Relaxed surfaces of GeBi23In23Sn (Pm)

Miller indices refer to the conventional cell with roughly a = 9.7 Å, b = 9.7 Å, c = 15.4 Å, beta = 90.0°. A slab's termination, or an adsorbate's site, needn't be the most stable one. Unless it was free, the lattice is the bulk crystal's, which may come from another functional.

A (001) slab (23 Bi, 1 Ge, 23 In and 1 Sn atoms), relaxed in r2SCAN with the first 24 atoms held:
48
Lattice="9.6931 0 0 0 9.6999 0 0 0 28.5134" pbc="T T F"
Bi 0.004 0 10.996
Bi 4.845 0 11.026
Bi 4.853 4.85 11.043
Bi 9.687 4.85 11.031
Bi 2.39 2.39 12.442
Bi 7.306 2.377 12.384
Bi 2.39 7.31 12.442
Bi 7.306 7.322 12.384
In 4.878 2.362 14.235
Sn 2.395 4.85 14.237
In 7.295 4.85 14.18
In 4.878 7.338 14.235
In 7.382 0 14.402
In 9.659 2.266 14.412
In 9.659 7.434 14.412
In 2.285 0 14.466
Bi 4.844 4.85 16.067
Bi 9.688 4.85 16.114
Bi 4.852 0 16.174
Ge 9.661 0 16.158
Bi 2.393 2.395 17.474
Bi 7.294 2.4 17.475
Bi 2.393 7.305 17.474
Bi 7.294 7.3 17.475
Bi 2.433 2.442 7.238
Bi 2.433 7.258 7.238
Bi 7.258 2.436 7.255
Bi 7.258 7.264 7.255
In 2.431 0 9.051
In 7.264 0 9.066
In 0.007 2.433 9.07
In 4.838 2.429 9.102
In 2.427 4.85 9.097
In 7.265 4.85 9.1
In 0.007 7.267 9.07
In 4.838 7.271 9.102
In 2.405 0 19.422
In 7.286 0 19.422
In 4.843 2.433 19.392
In 9.691 2.415 19.423
In 2.424 4.85 19.399
In 7.268 4.85 19.406
In 4.843 7.267 19.392
In 9.691 7.285 19.423
Bi 4.846 0 21.229
Bi 0.004 4.85 21.245
Bi 4.843 4.85 21.238
Bi -0.001 0 21.272

A (001) slab (23 Bi, 1 Ge, 23 In and 1 Sn atoms), relaxed in r2SCAN with the first 24 atoms held:
48
Lattice="9.6931 0 0 0 9.6999 0 0 0 28.5134" pbc="T T F"
Bi 2.433 2.442 5.988
Bi 7.258 2.436 6.005
Bi 2.433 7.258 5.988
Bi 7.258 7.264 6.005
In 2.431 0 7.801
In 7.264 0 7.816
In 0.007 2.433 7.82
In 2.427 4.85 7.847
In 7.265 4.85 7.85
In 0.007 7.267 7.82
In 4.838 2.429 7.852
In 4.838 7.271 7.852
Bi 0.004 0 9.746
Bi 4.845 0 9.776
Bi 4.853 4.85 9.793
Bi 9.687 4.85 9.781
Bi 7.306 2.377 11.134
Bi 7.306 7.322 11.134
Bi 2.39 2.39 11.192
Bi 2.39 7.31 11.192
In 7.295 4.85 12.93
In 4.878 2.362 12.985
Sn 2.395 4.85 12.987
In 4.878 7.338 12.985
In 7.377 0 13.19
In 9.656 2.266 13.193
In 9.656 7.434 13.193
In 2.288 0 13.261
Bi 4.835 4.85 14.834
Ge 9.66 0 14.931
Bi 0.004 4.85 14.888
Bi 4.853 0 14.957
Bi 2.404 2.406 16.39
Bi 7.288 2.412 16.387
Bi 2.404 7.293 16.39
Bi 7.288 7.288 16.387
In 2.415 0 18.32
In 7.291 0 18.312
In 0.001 2.418 18.321
In 4.849 2.436 18.295
In 2.432 4.85 18.307
In 7.272 4.85 18.309
In 0.001 7.282 18.321
In 4.849 7.264 18.295
Bi 4.856 0 20.132
Bi 0.004 0 20.171
Bi 0.008 4.85 20.153
Bi 4.851 4.85 20.151

A (001) slab with H added as an adsorbate (23 Bi, 1 Ge, 1 H, 23 In and 1 Sn atoms), relaxed in r2SCAN with the first 24 atoms held:
49
Lattice="9.6931 0 0 0 9.6999 0 0 0 28.5134" pbc="T T F"
Bi 2.433 2.442 5.988
Bi 7.258 2.436 6.005
Bi 2.433 7.258 5.988
Bi 7.258 7.264 6.005
In 2.431 0 7.801
In 7.264 0 7.816
In 0.007 2.433 7.82
In 2.427 4.85 7.847
In 7.265 4.85 7.85
In 0.007 7.267 7.82
In 4.838 2.429 7.852
In 4.838 7.271 7.852
Bi 0.004 0 9.746
Bi 4.845 0 9.776
Bi 4.853 4.85 9.793
Bi 9.687 4.85 9.781
Bi 7.306 2.377 11.134
Bi 7.306 7.322 11.134
Bi 2.39 2.39 11.192
Bi 2.39 7.31 11.192
In 7.295 4.85 12.93
In 4.878 2.362 12.985
Sn 2.395 4.85 12.987
In 4.878 7.338 12.985
In 7.399 0 13.143
In 2.444 0 13.221
In 9.658 2.317 13.166
In 9.658 7.383 13.166
Ge 0.094 0 14.748
Bi 4.818 4.85 14.819
Bi 9.685 4.85 14.902
Bi 4.96 0 14.97
Bi 2.445 2.429 16.433
Bi 2.445 7.271 16.433
Bi 7.153 2.657 16.485
Bi 7.153 7.043 16.485
In 8.391 0 17.149
In 2.593 0 18.314
In 0.06 2.595 18.32
In 2.54 4.85 18.33
In 0.06 7.105 18.32
In 4.845 2.464 18.414
In 4.845 7.236 18.414
In 7.331 4.85 18.657
Bi 0.086 0 19.923
Bi 5.324 0 20.071
Bi 0.182 4.85 20.318
Bi 4.837 4.85 20.329
H 3.898 0 21.177

A (001) slab with H added as an adsorbate (23 Bi, 1 Ge, 1 H, 23 In and 1 Sn atoms), relaxed in r2SCAN with the first 28 atoms held:
49
Lattice="9.6931 0 0 0 9.6999 0 0 0 28.5134" pbc="T T F"
Bi -0.001 0 5.992
Bi 4.846 0 6.035
Bi 0.004 4.85 6.018
Bi 4.843 4.85 6.025
In 2.405 0 7.841
In 7.286 0 7.842
In 9.691 2.415 7.841
In 9.691 7.285 7.841
In 4.843 2.433 7.871
In 2.424 4.85 7.865
In 7.268 4.85 7.858
In 4.843 7.267 7.871
Bi 2.393 2.395 9.789
Bi 7.294 2.4 9.788
Bi 2.393 7.305 9.789
Bi 7.294 7.3 9.788
Bi 4.852 0 11.09
Ge 9.661 0 11.105
Bi 9.688 4.85 11.149
Bi 4.844 4.85 11.196
In 2.285 0 12.797
In 7.382 0 12.861
In 9.659 2.266 12.852
In 9.659 7.434 12.852
In 4.878 2.362 13.029
Sn 2.395 4.85 13.027
In 4.878 7.338 13.029
In 7.295 4.85 13.083
Bi 2.394 2.396 14.825
Bi 2.394 7.304 14.825
Bi 7.292 2.379 14.871
Bi 7.292 7.321 14.871
Bi 0.021 0 16.391
Bi 4.798 0 16.387
Bi 0.17 4.85 16.399
Bi 4.699 4.85 16.534
H 8.024 4.85 17.113
In 7.271 0 18.222
In 2.399 0 18.347
In 0.089 2.416 18.34
In 0.089 7.284 18.34
In 4.83 2.347 18.374
In 4.83 7.353 18.374
In 2.438 4.85 18.579
In 6.917 4.85 18.688
Bi 7.372 2.339 20.187
Bi 7.372 7.361 20.187
Bi 2.459 2.359 20.283
Bi 2.459 7.341 20.283

A (001) slab with H added as an adsorbate (23 Bi, 1 Ge, 1 H, 23 In and 1 Sn atoms), relaxed in r2SCAN with the first 24 atoms held:
49
Lattice="9.6931 0 0 0 9.6999 0 0 0 28.5134" pbc="T T F"
Bi 2.433 2.442 5.988
Bi 7.258 2.436 6.005
Bi 2.433 7.258 5.988
Bi 7.258 7.264 6.005
In 2.431 0 7.801
In 7.264 0 7.816
In 0.007 2.433 7.82
In 2.427 4.85 7.847
In 7.265 4.85 7.85
In 0.007 7.267 7.82
In 4.838 2.429 7.852
In 4.838 7.271 7.852
Bi 0.004 0 9.746
Bi 4.845 0 9.776
Bi 4.853 4.85 9.793
Bi 9.687 4.85 9.781
Bi 7.306 2.377 11.134
Bi 7.306 7.322 11.134
Bi 2.39 2.39 11.192
Bi 2.39 7.31 11.192
In 7.295 4.85 12.93
In 4.878 2.362 12.985
Sn 2.395 4.85 12.987
In 4.878 7.338 12.985
In 2.289 0.009 13.241
In 7.355 0.002 13.172
In 9.661 2.265 13.153
In 9.647 7.44 13.168
Bi 4.828 4.844 14.816
Ge 9.651 0.005 14.892
Bi 0.005 4.856 14.871
Bi 4.831 9.693 14.936
Bi 7.485 2.338 16.364
Bi 2.357 7.277 16.369
Bi 7.299 7.263 16.353
Bi 2.253 2.382 16.512
H 5.641 2.438 17.088
In 4.851 7.24 18.174
In 7.362 4.831 18.289
In 2.423 4.906 18.349
In 9.663 7.262 18.298
In 7.357 9.655 18.32
In 2.4 9.602 18.365
In 0.014 2.408 18.566
In 4.503 2.406 18.636
Bi 4.943 9.593 20.15
Bi 0.042 4.912 20.243
Bi 4.965 4.906 20.153
Bi 0.023 9.608 20.258

A (001) slab (23 Bi, 1 Ge, 23 In and 1 Sn atoms), relaxed in r2SCAN with the first 24 atoms held:
48
Lattice="9.6931 0 0 0 9.6999 0 0 0 28.5134" pbc="T T F"
Bi 2.433 2.442 5.988
Bi 7.258 2.436 6.005
Bi 2.433 7.258 5.988
Bi 7.258 7.264 6.005
In 2.431 0 7.801
In 7.264 0 7.816
In 0.007 2.433 7.82
In 2.427 4.85 7.847
In 7.265 4.85 7.85
In 0.007 7.267 7.82
In 4.838 2.429 7.852
In 4.838 7.271 7.852
Bi 0.004 0 9.746
Bi 4.845 0 9.776
Bi 4.853 4.85 9.793
Bi 9.687 4.85 9.781
Bi 7.306 2.377 11.134
Bi 7.306 7.322 11.134
Bi 2.39 2.39 11.192
Bi 2.39 7.31 11.192
In 7.295 4.85 12.93
In 4.878 2.362 12.985
Sn 2.395 4.85 12.987
In 4.878 7.338 12.985
In 7.389 0 13.144
In 2.419 0 13.227
In 9.656 2.306 13.175
In 9.656 7.394 13.175
Ge 0.057 0 14.78
Bi 4.812 4.85 14.83
Bi 0.024 4.85 14.903
Bi 4.937 0 14.973
Bi 2.486 2.345 16.448
Bi 7.199 2.701 16.382
Bi 7.199 6.999 16.382
Bi 2.486 7.355 16.448
In 8.216 0 17.14
In 2.603 4.85 18.24
In 0.069 2.576 18.276
In 0.069 7.124 18.276
In 4.96 2.338 18.397
In 4.96 7.362 18.397
In 2.417 0 18.505
In 7.313 4.85 18.594
Bi 9.446 0 19.904
Bi 4.871 0 20.195
Bi 0.178 4.85 20.228
Bi 4.84 4.85 20.238

A (001) slab with Cl added as an adsorbate (23 Bi, 1 Cl, 1 Ge, 23 In and 1 Sn atoms), relaxed in r2SCAN with the first 28 atoms held:
49
Lattice="9.6931 0 0 0 9.6999 0 0 0 28.5134" pbc="T T F"
Bi -0.001 0 5.992
Bi 4.846 0 6.035
Bi 0.004 4.85 6.018
Bi 4.843 4.85 6.025
In 2.405 0 7.841
In 7.286 0 7.842
In 9.691 2.415 7.841
In 9.691 7.285 7.841
In 4.843 2.433 7.871
In 2.424 4.85 7.865
In 7.268 4.85 7.858
In 4.843 7.267 7.871
Bi 2.393 2.395 9.789
Bi 7.294 2.4 9.788
Bi 2.393 7.305 9.789
Bi 7.294 7.3 9.788
Bi 4.852 0 11.09
Ge 9.661 0 11.105
Bi 9.688 4.85 11.149
Bi 4.844 4.85 11.196
In 2.285 0 12.797
In 7.382 0 12.861
In 9.659 2.266 12.852
In 9.659 7.434 12.852
In 4.878 2.362 13.029
Sn 2.395 4.85 13.027
In 4.878 7.338 13.029
In 7.295 4.85 13.083
Bi 2.397 2.376 14.83
Bi 2.397 7.324 14.83
Bi 7.306 2.33 14.912
Bi 7.306 7.37 14.912
Bi 9.656 4.85 16.182
Bi 9.576 0 16.312
Bi 5.03 4.85 16.293
Bi 4.75 0 16.619
In 2.426 4.85 17.933
In 0.018 2.388 18.189
In 0.018 7.312 18.189
In 7.264 0 18.343
In 4.857 2.573 18.338
In 7.437 4.85 18.266
In 4.857 7.127 18.338
In 3.161 0 19.352
Bi 7.293 2.451 20.12
Bi 2.286 2.727 20.126
Bi 2.286 6.973 20.126
Bi 7.293 7.249 20.12
Cl 4.875 0 21.203

A (001) slab with Cl added as an adsorbate (23 Bi, 1 Cl, 1 Ge, 23 In and 1 Sn atoms), relaxed in r2SCAN with the first 28 atoms held:
49
Lattice="9.6931 0 0 0 9.6999 0 0 0 28.5134" pbc="T T F"
Bi -0.001 0 5.992
Bi 4.846 0 6.035
Bi 0.004 4.85 6.018
Bi 4.843 4.85 6.025
In 2.405 0 7.841
In 7.286 0 7.842
In 9.691 2.415 7.841
In 9.691 7.285 7.841
In 4.843 2.433 7.871
In 2.424 4.85 7.865
In 7.268 4.85 7.858
In 4.843 7.267 7.871
Bi 2.393 2.395 9.789
Bi 7.294 2.4 9.788
Bi 2.393 7.305 9.789
Bi 7.294 7.3 9.788
Bi 4.852 0 11.09
Ge 9.661 0 11.105
Bi 9.688 4.85 11.149
Bi 4.844 4.85 11.196
In 2.285 0 12.797
In 7.382 0 12.861
In 9.659 2.266 12.852
In 9.659 7.434 12.852
In 4.878 2.362 13.029
Sn 2.395 4.85 13.027
In 4.878 7.338 13.029
In 7.295 4.85 13.083
Bi 2.398 2.401 14.83
Bi 2.398 7.297 14.829
Bi 7.301 2.382 14.887
Bi 7.302 7.316 14.886
Bi 9.689 0.004 16.256
Bi 4.856 4.845 16.346
Bi 0 4.852 16.379
Bi 4.84 9.694 16.383
In 7.306 0.001 18.266
In 0.002 2.391 18.26
In 4.839 2.444 18.3
In 2.45 4.848 18.307
In 7.247 4.851 18.304
In 4.836 7.245 18.304
In 9.691 7.312 18.258
In 2.381 9.697 18.269
Bi 2.432 2.432 20.122
Bi 7.257 2.435 20.113
Bi 2.423 7.26 20.124
Bi 7.255 7.267 20.114
Cl 4.845 4.85 20.78

A (001) slab (23 Bi, 1 Ge, 23 In and 1 Sn atoms), relaxed in r2SCAN with the first 28 atoms held:
48
Lattice="9.6931 0 0 0 9.6999 0 0 0 28.5134" pbc="T T F"
Bi -0.001 0 5.992
Bi 4.846 0 6.035
Bi 0.004 4.85 6.018
Bi 4.843 4.85 6.025
In 2.405 0 7.841
In 7.286 0 7.842
In 9.691 2.415 7.841
In 9.691 7.285 7.841
In 4.843 2.433 7.871
In 2.424 4.85 7.865
In 7.268 4.85 7.858
In 4.843 7.267 7.871
Bi 2.393 2.395 9.789
Bi 7.294 2.4 9.788
Bi 2.393 7.305 9.789
Bi 7.294 7.3 9.788
Bi 4.852 0 11.09
Ge 9.661 0 11.105
Bi 9.688 4.85 11.149
Bi 4.844 4.85 11.196
In 2.285 0 12.797
In 7.382 0 12.861
In 9.659 2.266 12.852
In 9.659 7.434 12.852
In 4.878 2.362 13.029
Sn 2.395 4.85 13.027
In 4.878 7.338 13.029
In 7.295 4.85 13.083
Bi 2.395 2.403 14.823
Bi 2.395 7.297 14.823
Bi 7.303 2.38 14.882
Bi 7.303 7.32 14.882
Bi 0.017 0 16.419
Bi 4.841 0 16.395
Bi 4.856 4.85 16.375
Bi 9.686 4.85 16.383
In 7.263 0 18.324
In 0.002 2.436 18.319
In 4.834 2.432 18.301
In 2.427 4.85 18.296
In 7.267 4.85 18.302
In 0.002 7.264 18.319
In 4.834 7.268 18.301
In 2.437 0 18.357
Bi 2.422 2.444 20.174
Bi 7.258 2.43 20.156
Bi 2.422 7.256 20.174
Bi 7.258 7.269 20.156
